Relaxed structures from a DFT study of the reaction Sn (adatom) + Si (top layer) → Sn (top layer) + Si (adatom) (incorporation of an adatom) on clean Si(001)-2×1, strained by +3.0% in its plane

They can include metastable forms and reference structures, such as a clean host or a free molecule. Learned potentials proposed many of the starting structures, and made any amorphous part.

A slab (H32Si112Sn), relaxed in r2SCAN+rVV10 with the first 64 atoms held:
145
Lattice="15.836 0 0 0 15.836 0 0 0 22.5" pbc="T T F"
H 1.98 0.826 6
H 5.939 0.826 6
H 9.898 0.826 6
H 13.857 0.826 6
H 1.98 3.134 6
H 5.939 3.134 6
H 9.898 3.134 6
H 13.857 3.134 6
H 1.98 4.785 6
H 5.939 4.785 6
H 9.898 4.785 6
H 13.857 4.785 6
H 1.98 7.093 6
H 5.939 7.093 6
H 9.898 7.093 6
H 13.857 7.093 6
H 1.98 8.743 6
H 5.939 8.743 6
H 9.898 8.743 6
H 13.857 8.743 6
H 1.98 11.052 6
H 5.939 11.052 6
H 9.898 11.052 6
H 13.857 11.052 6
H 1.98 12.703 6
H 5.939 12.703 6
H 9.898 12.703 6
H 13.857 12.703 6
H 1.98 15.011 6
H 5.939 15.011 6
H 9.898 15.011 6
H 13.857 15.011 6
Si 1.98 1.98 6.943
Si 5.939 1.98 6.943
Si 9.898 1.98 6.943
Si 13.857 1.98 6.943
Si 1.98 5.939 6.943
Si 5.939 5.939 6.943
Si 9.898 5.939 6.943
Si 13.857 5.939 6.943
Si 1.98 9.898 6.943
Si 5.939 9.898 6.943
Si 9.898 9.898 6.943
Si 13.857 9.898 6.943
Si 1.98 13.857 6.943
Si 5.939 13.857 6.943
Si 9.898 13.857 6.943
Si 13.857 13.857 6.943
Si 0 1.98 8.273
Si 3.959 1.98 8.273
Si 7.918 1.98 8.273
Si 11.877 1.98 8.273
Si 0 5.939 8.273
Si 3.959 5.939 8.273
Si 7.918 5.939 8.273
Si 11.877 5.939 8.273
Si 0 9.898 8.273
Si 3.959 9.898 8.273
Si 7.918 9.898 8.273
Si 11.877 9.898 8.273
Si 0 13.857 8.273
Si 3.959 13.857 8.273
Si 7.918 13.857 8.273
Si 11.877 13.857 8.273
Si 3.974 0 9.601
Si 15.777 0 9.596
Si 4.018 3.958 9.596
Si 7.914 3.963 9.615
Si 11.926 3.963 9.609
Si 15.814 3.962 9.61
Si 3.972 7.915 9.597
Si 7.86 7.917 9.602
Si 11.887 7.921 9.604
Si 15.787 7.91 9.581
Si 4.014 11.879 9.59
Si 7.893 11.88 9.598
Si 11.93 11.876 9.593
Si 15.832 11.883 9.589
Si 7.872 15.829 9.61
Si 11.891 15.831 9.606
Si 1.947 0.002 10.82
Si 2.011 3.961 10.821
Si 1.947 7.913 10.814
Si 9.862 7.904 10.844
Si 2.013 11.878 10.819
Si 9.919 11.876 10.816
Si 9.932 3.983 10.864
Si 9.879 15.821 10.856
Si 5.912 0.001 11.034
Si 13.831 0.004 11.033
Si 5.962 3.961 11.032
Si 5.904 7.908 11.029
Si 13.85 7.893 10.999
Si 5.951 11.877 11.024
Si 13.894 11.894 11.003
Si 13.87 3.973 11.051
Si 1.978 1.981 12.105
Si 9.9 1.98 12.122
Si 1.975 5.94 12.109
Si 1.97 9.893 12.094
Si 9.812 9.906 12.083
Si 9.91 13.821 12.14
Si 1.979 13.858 12.102
Si 9.914 5.954 12.178
Si 13.908 9.889 12.318
Si 5.938 1.981 12.42
Si 13.857 1.982 12.422
Si 5.936 5.934 12.424
Si 13.839 5.959 12.448
Si 5.893 9.896 12.396
Si 5.92 13.853 12.413
Si 13.876 13.857 12.414
Si 11.783 9.873 13.382
Si 0.127 1.884 13.621
Si 8.045 1.897 13.619
Si 3.83 2.079 13.622
Si 11.756 2.08 13.627
Si 3.827 5.843 13.625
Si 0.122 6.047 13.622
Si 8.028 6.048 13.645
Si 0.12 9.794 13.608
Si 7.973 9.767 13.61
Si 3.808 9.99 13.615
Si 3.822 13.756 13.627
Si 8.02 13.94 13.628
Si 0.134 13.96 13.622
Si 11.745 5.969 13.698
Si 11.794 13.768 13.653
Si 2.947 0.002 14.334
Si 10.876 0.001 14.341
Si 1 3.967 14.331
Si 8.902 3.985 14.317
Si 2.931 7.915 14.338
Si 8.796 11.825 14.284
Si 0.994 11.873 14.323
Si 10.961 8.012 14.711
Si 11.095 11.757 14.76
Si 11.124 3.991 14.904
Si 8.65 15.832 14.944
Si 0.721 0.004 14.984
Si 3.225 3.961 14.975
Si 0.699 7.925 14.99
Si 8.581 7.94 15.031
Si 3.218 11.87 14.975
Sn 12.384 9.819 16.106

A slab (H32Si112Sn), relaxed in r2SCAN+rVV10 with the first 64 atoms held:
145
Lattice="15.836 0 0 0 15.836 0 0 0 22.5" pbc="T T F"
H 1.98 0.826 6
H 5.939 0.826 6
H 9.898 0.826 6
H 13.857 0.826 6
H 1.98 3.134 6
H 5.939 3.134 6
H 9.898 3.134 6
H 13.857 3.134 6
H 1.98 4.785 6
H 5.939 4.785 6
H 9.898 4.785 6
H 13.857 4.785 6
H 1.98 7.093 6
H 5.939 7.093 6
H 9.898 7.093 6
H 13.857 7.093 6
H 1.98 8.743 6
H 5.939 8.743 6
H 9.898 8.743 6
H 13.857 8.743 6
H 1.98 11.052 6
H 5.939 11.052 6
H 9.898 11.052 6
H 13.857 11.052 6
H 1.98 12.703 6
H 5.939 12.703 6
H 9.898 12.703 6
H 13.857 12.703 6
H 1.98 15.011 6
H 5.939 15.011 6
H 9.898 15.011 6
H 13.857 15.011 6
Si 1.98 1.98 6.943
Si 5.939 1.98 6.943
Si 9.898 1.98 6.943
Si 13.857 1.98 6.943
Si 1.98 5.939 6.943
Si 5.939 5.939 6.943
Si 9.898 5.939 6.943
Si 13.857 5.939 6.943
Si 1.98 9.898 6.943
Si 5.939 9.898 6.943
Si 9.898 9.898 6.943
Si 13.857 9.898 6.943
Si 1.98 13.857 6.943
Si 5.939 13.857 6.943
Si 9.898 13.857 6.943
Si 13.857 13.857 6.943
Si 0 1.98 8.273
Si 3.959 1.98 8.273
Si 7.918 1.98 8.273
Si 11.877 1.98 8.273
Si 0 5.939 8.273
Si 3.959 5.939 8.273
Si 7.918 5.939 8.273
Si 11.877 5.939 8.273
Si 0 9.898 8.273
Si 3.959 9.898 8.273
Si 7.918 9.898 8.273
Si 11.877 9.898 8.273
Si 0 13.857 8.273
Si 3.959 13.857 8.273
Si 7.918 13.857 8.273
Si 11.877 13.857 8.273
Si 15.823 0.001 9.602
Si 3.969 3.956 9.598
Si 7.87 3.964 9.612
Si 11.885 3.965 9.612
Si 15.771 3.963 9.6
Si 4.01 7.912 9.586
Si 7.897 7.909 9.596
Si 11.931 7.912 9.597
Si 15.826 7.911 9.592
Si 3.971 11.883 9.594
Si 7.867 11.884 9.596
Si 11.898 11.884 9.591
Si 15.784 11.881 9.587
Si 4.026 15.832 9.603
Si 7.91 15.834 9.613
Si 11.915 15.831 9.618
Si 2.016 -0.001 10.821
Si 1.944 3.956 10.821
Si 2.01 7.915 10.817
Si 9.919 7.897 10.823
Si 1.949 11.88 10.817
Si 9.883 11.916 10.816
Si 9.874 3.974 10.866
Si 9.912 15.831 10.881
Si 13.882 0.006 11.031
Si 5.906 3.944 11.028
Si 13.823 3.968 11.043
Si 5.95 7.899 11.008
Si 13.89 7.902 11.012
Si 5.908 11.89 11.014
Si 13.844 11.89 11.01
Si 5.975 15.823 11.049
Si 9.888 9.915 12.009
Si 1.981 1.978 12.108
Si 9.89 1.988 12.131
Si 1.974 5.936 12.101
Si 1.979 9.897 12.096
Si 1.987 13.856 12.106
Si 9.9 5.971 12.168
Si 9.903 13.836 12.181
Si 5.897 9.894 12.345
Si 13.897 9.891 12.348
Si 5.94 1.971 12.426
Si 13.863 1.988 12.418
Si 5.911 5.923 12.402
Si 13.851 5.949 12.44
Si 5.955 13.838 12.447
Si 13.88 13.863 12.409
Si 11.767 9.887 13.426
Si 8.012 9.956 13.442
Si 3.832 1.878 13.625
Si 11.76 1.92 13.622
Si 0.13 2.075 13.624
Si 8.04 2.066 13.641
Si 0.129 5.84 13.624
Si 7.987 5.784 13.638
Si 3.819 6.033 13.618
Si 3.829 9.801 13.607
Si 0.129 9.998 13.61
Si 0.138 13.754 13.622
Si 11.789 13.925 13.619
Si 3.837 13.95 13.626
Si 11.758 6.046 13.705
Si 8.056 13.739 13.706
Si 8.818 7.881 14.126
Si 8.924 -0.001 14.319
Si 2.949 3.954 14.335
Si 10.84 3.966 14.334
Si 1.01 7.922 14.321
Si 2.948 11.875 14.328
Si 1.009 15.831 14.336
Si 11.182 11.851 14.536
Si 11.016 8.084 14.799
Si 8.798 11.712 14.817
Si 11.145 0.004 14.881
Si 8.616 3.939 15.019
Si 0.726 3.957 14.978
Si 3.235 7.922 14.97
Si 0.719 11.871 14.986
Si 3.235 15.833 14.981
Sn 10.445 10.486 16.697

A slab (H32Si112Sn), relaxed in r2SCAN+rVV10 with the first 64 atoms held:
145
Lattice="15.836 0 0 0 15.836 0 0 0 22.5" pbc="T T F"
H 1.98 0.826 6
H 5.939 0.826 6
H 9.898 0.826 6
H 13.857 0.826 6
H 1.98 3.134 6
H 5.939 3.134 6
H 9.898 3.134 6
H 13.857 3.134 6
H 1.98 4.785 6
H 5.939 4.785 6
H 9.898 4.785 6
H 13.857 4.785 6
H 1.98 7.093 6
H 5.939 7.093 6
H 9.898 7.093 6
H 13.857 7.093 6
H 1.98 8.743 6
H 5.939 8.743 6
H 9.898 8.743 6
H 13.857 8.743 6
H 1.98 11.052 6
H 5.939 11.052 6
H 9.898 11.052 6
H 13.857 11.052 6
H 1.98 12.703 6
H 5.939 12.703 6
H 9.898 12.703 6
H 13.857 12.703 6
H 1.98 15.011 6
H 5.939 15.011 6
H 9.898 15.011 6
H 13.857 15.011 6
Si 1.98 1.98 6.943
Si 5.939 1.98 6.943
Si 9.898 1.98 6.943
Si 13.857 1.98 6.943
Si 1.98 5.939 6.943
Si 5.939 5.939 6.943
Si 9.898 5.939 6.943
Si 13.857 5.939 6.943
Si 1.98 9.898 6.943
Si 5.939 9.898 6.943
Si 9.898 9.898 6.943
Si 13.857 9.898 6.943
Si 1.98 13.857 6.943
Si 5.939 13.857 6.943
Si 9.898 13.857 6.943
Si 13.857 13.857 6.943
Si 0 1.98 8.273
Si 3.959 1.98 8.273
Si 7.918 1.98 8.273
Si 11.877 1.98 8.273
Si 0 5.939 8.273
Si 3.959 5.939 8.273
Si 7.918 5.939 8.273
Si 11.877 5.939 8.273
Si 0 9.898 8.273
Si 3.959 9.898 8.273
Si 7.918 9.898 8.273
Si 11.877 9.898 8.273
Si 0 13.857 8.273
Si 3.959 13.857 8.273
Si 7.918 13.857 8.273
Si 11.877 13.857 8.273
Si 15.826 0.003 9.598
Si 3.972 3.957 9.601
Si 7.88 3.964 9.618
Si 11.885 3.961 9.613
Si 15.769 3.963 9.603
Si 4.01 7.914 9.587
Si 7.897 7.911 9.591
Si 11.928 7.911 9.596
Si 15.824 7.912 9.594
Si 3.969 11.884 9.592
Si 7.865 11.883 9.597
Si 11.897 11.886 9.596
Si 15.785 11.883 9.586
Si 4.024 15.832 9.6
Si 7.91 15.831 9.613
Si 11.924 15.831 9.613
Si 2.016 0.003 10.82
Si 1.943 3.96 10.821
Si 2.01 7.916 10.817
Si 9.912 7.878 10.816
Si 1.949 11.881 10.817
Si 9.876 11.899 10.824
Si 9.883 3.964 10.882
Si 9.921 15.822 10.867
Si 13.889 0.015 11.028
Si 5.913 3.952 11.031
Si 13.819 3.972 11.048
Si 5.95 7.904 11.01
Si 13.887 7.905 11.014
Si 5.905 11.893 11.011
Si 13.845 11.896 11.008
Si 5.972 15.827 11.043
Si 9.909 9.88 12.01
Si 1.979 1.981 12.108
Si 9.904 1.971 12.132
Si 1.972 5.939 12.105
Si 1.979 9.898 12.095
Si 1.986 13.859 12.101
Si 9.893 5.959 12.181
Si 9.896 13.824 12.168
Si 5.898 9.904 12.347
Si 13.899 9.901 12.344
Si 5.933 1.971 12.418
Si 13.854 1.988 12.426
Si 5.916 5.932 12.408
Si 13.839 5.957 12.446
Si 5.945 13.846 12.44
Si 13.884 13.873 12.402
Si 11.784 9.839 13.443
Si 8.027 9.907 13.424
Si 3.829 1.884 13.623
Si 11.754 1.893 13.641
Si 8.035 2.041 13.624
Si 0.127 2.08 13.625
Si 0.122 5.845 13.625
Si 8.006 5.867 13.619
Si 3.821 6.041 13.62
Si 3.83 9.799 13.608
Si 0.13 9.995 13.607
Si 0.14 13.762 13.619
Si 3.831 13.955 13.624
Si 11.809 14.012 13.638
Si 11.738 6.056 13.707
Si 8.038 13.75 13.704
Si 10.981 11.914 14.123
Si 1.009 0.004 14.336
Si 2.951 3.963 14.335
Si 10.869 3.959 14.318
Si 1.008 7.921 14.329
Si 2.948 11.874 14.32
Si 8.956 15.83 14.332
Si 8.615 7.943 14.528
Si 10.997 8.084 14.818
Si 8.783 11.71 14.793
Si 8.647 3.955 14.888
Si 3.234 0.002 14.978
Si 11.179 0.021 15.021
Si 0.725 3.962 14.977
Si 3.237 7.925 14.979
Si 0.722 11.873 14.974
Sn 9.341 9.313 16.688

A slab (H32Si112Sn), relaxed in r2SCAN+rVV10 with the first 64 atoms held:
145
Lattice="15.836 0 0 0 15.836 0 0 0 22.5" pbc="T T F"
H 1.98 0.826 6
H 5.939 0.826 6
H 9.898 0.826 6
H 13.857 0.826 6
H 1.98 3.134 6
H 5.939 3.134 6
H 9.898 3.134 6
H 13.857 3.134 6
H 1.98 4.785 6
H 5.939 4.785 6
H 9.898 4.785 6
H 13.857 4.785 6
H 1.98 7.093 6
H 5.939 7.093 6
H 9.898 7.093 6
H 13.857 7.093 6
H 1.98 8.743 6
H 5.939 8.743 6
H 9.898 8.743 6
H 13.857 8.743 6
H 1.98 11.052 6
H 5.939 11.052 6
H 9.898 11.052 6
H 13.857 11.052 6
H 1.98 12.703 6
H 5.939 12.703 6
H 9.898 12.703 6
H 13.857 12.703 6
H 1.98 15.011 6
H 5.939 15.011 6
H 9.898 15.011 6
H 13.857 15.011 6
Si 1.98 1.98 6.943
Si 5.939 1.98 6.943
Si 9.898 1.98 6.943
Si 13.857 1.98 6.943
Si 1.98 5.939 6.943
Si 5.939 5.939 6.943
Si 9.898 5.939 6.943
Si 13.857 5.939 6.943
Si 1.98 9.898 6.943
Si 5.939 9.898 6.943
Si 9.898 9.898 6.943
Si 13.857 9.898 6.943
Si 1.98 13.857 6.943
Si 5.939 13.857 6.943
Si 9.898 13.857 6.943
Si 13.857 13.857 6.943
Si 0 1.98 8.273
Si 3.959 1.98 8.273
Si 7.918 1.98 8.273
Si 11.877 1.98 8.273
Si 0 5.939 8.273
Si 3.959 5.939 8.273
Si 7.918 5.939 8.273
Si 11.877 5.939 8.273
Si 0 9.898 8.273
Si 3.959 9.898 8.273
Si 7.918 9.898 8.273
Si 11.877 9.898 8.273
Si 0 13.857 8.273
Si 3.959 13.857 8.273
Si 7.918 13.857 8.273
Si 11.877 13.857 8.273
Si 3.971 0.002 9.601
Si 4.024 3.962 9.6
Si 7.91 3.965 9.613
Si 11.925 3.964 9.613
Si 15.826 3.956 9.598
Si 3.969 7.911 9.592
Si 7.866 7.913 9.598
Si 11.897 7.909 9.596
Si 15.786 7.911 9.586
Si 4.01 11.881 9.587
Si 7.896 11.885 9.59
Si 11.928 11.884 9.596
Si 15.825 11.883 9.593
Si 7.879 15.831 9.618
Si 11.885 15.834 9.614
Si 15.769 15.833 9.603
Si 1.943 0 10.822
Si 2.016 3.956 10.82
Si 1.949 7.914 10.817
Si 9.876 7.895 10.825
Si 2.01 11.879 10.817
Si 9.911 11.92 10.816
Si 9.921 3.973 10.867
Si 9.883 15.831 10.882
Si 5.912 0.007 11.03
Si 13.889 3.944 11.028
Si 5.972 3.969 11.044
Si 5.904 7.901 11.012
Si 13.845 7.899 11.008
Si 5.95 11.891 11.009
Si 13.888 11.891 11.014
Si 13.819 15.824 11.049
Si 9.91 9.917 12.007
Si 1.978 1.978 12.107
Si 9.906 1.988 12.13
Si 1.986 5.936 12.102
Si 1.98 9.897 12.095
Si 1.971 13.856 12.105
Si 9.897 5.97 12.171
Si 9.893 13.837 12.183
Si 5.895 9.89 12.346
Si 13.9 9.895 12.343
Si 5.934 1.988 12.419
Si 13.854 1.971 12.427
Si 5.943 5.95 12.442
Si 13.884 5.922 12.402
Si 13.839 13.839 12.448
Si 5.915 13.863 12.407
Si 8.026 9.894 13.419
Si 11.785 9.958 13.439
Si 0.128 1.878 13.625
Si 8.036 1.917 13.623
Si 3.829 2.077 13.624
Si 11.753 2.065 13.642
Si 3.83 5.84 13.626
Si 11.81 5.778 13.641
Si 0.14 6.034 13.619
Si 0.131 9.799 13.607
Si 3.828 9.997 13.61
Si 3.821 13.754 13.619
Si 8.004 13.932 13.619
Si 0.122 13.95 13.627
Si 8.038 6.042 13.706
Si 11.738 13.739 13.711
Si 10.991 7.88 14.125
Si 10.866 0 14.317
Si 1.011 3.955 14.334
Si 8.959 3.962 14.33
Si 2.947 7.921 14.323
Si 1.011 11.874 14.325
Si 2.949 15.833 14.33
Si 8.615 11.856 14.523
Si 8.789 8.087 14.781
Si 10.997 11.708 14.82
Si 8.644 0.005 14.896
Si 11.181 3.936 15.029
Si 3.235 3.958 14.982
Si 0.721 7.921 14.975
Si 3.238 11.872 14.982
Si 0.725 15.833 14.98
Sn 9.326 10.469 16.676

A slab (H32Si112Sn), relaxed in r2SCAN+rVV10 with the first 64 atoms held:
145
Lattice="15.836 0 0 0 15.836 0 0 0 22.5" pbc="T T F"
H 1.98 0.826 6
H 5.939 0.826 6
H 9.898 0.826 6
H 13.857 0.826 6
H 1.98 3.134 6
H 5.939 3.134 6
H 9.898 3.134 6
H 13.857 3.134 6
H 1.98 4.785 6
H 5.939 4.785 6
H 9.898 4.785 6
H 13.857 4.785 6
H 1.98 7.093 6
H 5.939 7.093 6
H 9.898 7.093 6
H 13.857 7.093 6
H 1.98 8.743 6
H 5.939 8.743 6
H 9.898 8.743 6
H 13.857 8.743 6
H 1.98 11.052 6
H 5.939 11.052 6
H 9.898 11.052 6
H 13.857 11.052 6
H 1.98 12.703 6
H 5.939 12.703 6
H 9.898 12.703 6
H 13.857 12.703 6
H 1.98 15.011 6
H 5.939 15.011 6
H 9.898 15.011 6
H 13.857 15.011 6
Si 1.98 1.98 6.943
Si 5.939 1.98 6.943
Si 9.898 1.98 6.943
Si 13.857 1.98 6.943
Si 1.98 5.939 6.943
Si 5.939 5.939 6.943
Si 9.898 5.939 6.943
Si 13.857 5.939 6.943
Si 1.98 9.898 6.943
Si 5.939 9.898 6.943
Si 9.898 9.898 6.943
Si 13.857 9.898 6.943
Si 1.98 13.857 6.943
Si 5.939 13.857 6.943
Si 9.898 13.857 6.943
Si 13.857 13.857 6.943
Si 0 1.98 8.273
Si 3.959 1.98 8.273
Si 7.918 1.98 8.273
Si 11.877 1.98 8.273
Si 0 5.939 8.273
Si 3.959 5.939 8.273
Si 7.918 5.939 8.273
Si 11.877 5.939 8.273
Si 0 9.898 8.273
Si 3.959 9.898 8.273
Si 7.918 9.898 8.273
Si 11.877 9.898 8.273
Si 0 13.857 8.273
Si 3.959 13.857 8.273
Si 7.918 13.857 8.273
Si 11.877 13.857 8.273
Si 3.98 0.004 9.612
Si 7.873 0.003 9.603
Si 11.883 0.004 9.616
Si 15.777 0 9.597
Si 3.996 3.952 9.589
Si 7.903 3.96 9.601
Si 11.928 3.954 9.596
Si 15.82 3.952 9.595
Si 3.973 7.924 9.588
Si 7.871 7.918 9.591
Si 11.905 7.921 9.595
Si 15.805 7.921 9.598
Si 4.004 11.877 9.605
Si 7.899 11.873 9.605
Si 11.916 11.874 9.606
Si 15.819 11.881 9.599
Si 1.945 0.005 10.825
Si 1.996 3.934 10.832
Si 9.927 3.934 10.838
Si 1.973 7.919 10.845
Si 9.883 7.915 10.816
Si 1.995 11.899 10.842
Si 9.863 0.019 10.862
Si 9.912 11.862 10.853
Si 5.932 0.015 11.038
Si 13.834 0.004 11.035
Si 5.942 3.934 10.999
Si 13.882 3.935 11.014
Si 5.914 7.936 10.999
Si 13.856 7.919 11.014
Si 5.959 11.884 11.032
Si 13.875 11.894 11.02
Si 1.981 1.967 12.122
Si 2.022 5.925 12.104
Si 9.99 5.936 12.069
Si 2.014 9.907 12.119
Si 9.89 9.86 12.138
Si 1.977 13.876 12.118
Si 9.897 13.854 12.122
Si 9.882 1.989 12.179
Si 5.894 5.932 12.314
Si 5.964 1.992 12.436
Si 13.858 1.975 12.43
Si 13.874 5.924 12.363
Si 5.927 9.9 12.407
Si 13.852 9.909 12.383
Si 5.949 13.868 12.41
Si 13.858 13.862 12.423
Si 8.024 5.917 13.367
Si 0.126 1.86 13.646
Si 3.856 2.064 13.614
Si 11.765 2.09 13.65
Si 11.813 5.805 13.604
Si 0.119 5.897 13.574
Si 3.853 5.893 13.607
Si 8.006 9.82 13.641
Si 0.105 9.926 13.588
Si 3.843 9.938 13.625
Si 11.773 9.999 13.63
Si 3.85 13.793 13.608
Si 11.75 13.778 13.621
Si 0.122 13.989 13.642
Si 8.041 13.963 13.63
Si 8.05 2.007 13.694
Si 1.11 7.91 14.245
Si 2.952 0.013 14.326
Si 10.891 0.027 14.32
Si 1.096 3.886 14.299
Si 11.005 7.876 14.272
Si 8.925 11.888 14.337
Si 1.071 11.952 14.284
Si 8.837 4.054 14.692
Si 8.709 7.807 14.736
Si 3.328 7.909 14.738
Si 8.668 0.035 14.917
Si 3.315 3.971 14.938
Si 3.28 11.882 14.91
Si 0.724 0.005 15.031
Si 11.213 3.984 15.044
Si 11.153 11.885 14.962
Sn 7.425 5.873 16.099

A slab (H32Si112Sn), relaxed in r2SCAN+rVV10 with the first 64 atoms held:
145
Lattice="15.836 0 0 0 15.836 0 0 0 22.5" pbc="T T F"
H 1.98 0.826 6
H 5.939 0.826 6
H 9.898 0.826 6
H 13.857 0.826 6
H 1.98 3.134 6
H 5.939 3.134 6
H 9.898 3.134 6
H 13.857 3.134 6
H 1.98 4.785 6
H 5.939 4.785 6
H 9.898 4.785 6
H 13.857 4.785 6
H 1.98 7.093 6
H 5.939 7.093 6
H 9.898 7.093 6
H 13.857 7.093 6
H 1.98 8.743 6
H 5.939 8.743 6
H 9.898 8.743 6
H 13.857 8.743 6
H 1.98 11.052 6
H 5.939 11.052 6
H 9.898 11.052 6
H 13.857 11.052 6
H 1.98 12.703 6
H 5.939 12.703 6
H 9.898 12.703 6
H 13.857 12.703 6
H 1.98 15.011 6
H 5.939 15.011 6
H 9.898 15.011 6
H 13.857 15.011 6
Si 1.98 1.98 6.943
Si 5.939 1.98 6.943
Si 9.898 1.98 6.943
Si 13.857 1.98 6.943
Si 1.98 5.939 6.943
Si 5.939 5.939 6.943
Si 9.898 5.939 6.943
Si 13.857 5.939 6.943
Si 1.98 9.898 6.943
Si 5.939 9.898 6.943
Si 9.898 9.898 6.943
Si 13.857 9.898 6.943
Si 1.98 13.857 6.943
Si 5.939 13.857 6.943
Si 9.898 13.857 6.943
Si 13.857 13.857 6.943
Si 0 1.98 8.273
Si 3.959 1.98 8.273
Si 7.918 1.98 8.273
Si 11.877 1.98 8.273
Si 0 5.939 8.273
Si 3.959 5.939 8.273
Si 7.918 5.939 8.273
Si 11.877 5.939 8.273
Si 0 9.898 8.273
Si 3.959 9.898 8.273
Si 7.918 9.898 8.273
Si 11.877 9.898 8.273
Si 0 13.857 8.273
Si 3.959 13.857 8.273
Si 7.918 13.857 8.273
Si 11.877 13.857 8.273
Si 7.906 0.001 9.601
Si 11.936 0.002 9.593
Si 3.971 3.959 9.601
Si 7.856 3.959 9.597
Si 11.892 3.959 9.604
Si 15.779 3.959 9.6
Si 4.011 7.92 9.603
Si 7.905 7.917 9.6
Si 11.935 7.916 9.593
Si 15.827 7.921 9.609
Si 3.974 11.877 9.597
Si 7.86 11.877 9.594
Si 11.893 11.877 9.598
Si 15.773 11.877 9.597
Si 4.011 15.834 9.603
Si 15.827 15.833 9.609
Si 9.932 0.002 10.822
Si 1.95 3.959 10.827
Si 9.862 3.958 10.82
Si 9.931 7.916 10.822
Si 1.949 11.877 10.817
Si 9.867 11.878 10.814
Si 2.014 7.938 10.852
Si 2.014 15.816 10.852
Si 5.964 0.012 11.028
Si 13.878 0.005 11.025
Si 5.91 3.959 11.033
Si 13.832 3.959 11.038
Si 5.964 7.906 11.028
Si 13.877 7.914 11.024
Si 5.911 11.877 11.027
Si 13.826 11.877 11.034
Si 1.98 1.977 12.111
Si 9.896 1.98 12.109
Si 1.98 5.94 12.11
Si 9.895 5.937 12.107
Si 1.96 9.931 12.13
Si 9.903 9.902 12.1
Si 1.96 13.822 12.129
Si 9.903 13.853 12.101
Si 5.938 1.983 12.42
Si 13.858 1.977 12.422
Si 5.938 5.934 12.42
Si 13.858 5.941 12.421
Si 5.929 9.895 12.403
Si 13.847 9.884 12.405
Si 5.93 13.86 12.403
Si 13.847 13.87 12.407
Si 3.834 1.884 13.624
Si 11.749 1.881 13.625
Si 0.131 2.064 13.625
Si 8.042 2.082 13.626
Si 8.043 5.831 13.624
Si 0.132 5.855 13.623
Si 3.834 6.035 13.623
Si 11.748 6.035 13.621
Si 3.814 9.848 13.613
Si 11.752 9.796 13.618
Si 0.096 10.005 13.621
Si 8.041 9.989 13.597
Si 0.097 13.749 13.62
Si 8.04 13.766 13.599
Si 3.815 13.906 13.612
Si 11.752 13.959 13.621
Si 8.924 0.006 14.324
Si 2.954 3.96 14.335
Si 10.864 3.957 14.332
Si 1 7.943 14.324
Si 8.923 7.91 14.318
Si 10.878 11.878 14.316
Si 0.999 15.812 14.324
Si 2.784 11.876 14.775
Si 3.228 7.94 14.932
Si 8.633 11.877 14.947
Si 3.228 15.814 14.93
Si 11.148 0 14.983
Si 0.73 3.96 14.957
Si 8.638 3.957 14.994
Si 11.145 7.918 14.975
Si 0.447 11.877 15.099
Sn 5.197 11.882 15.335
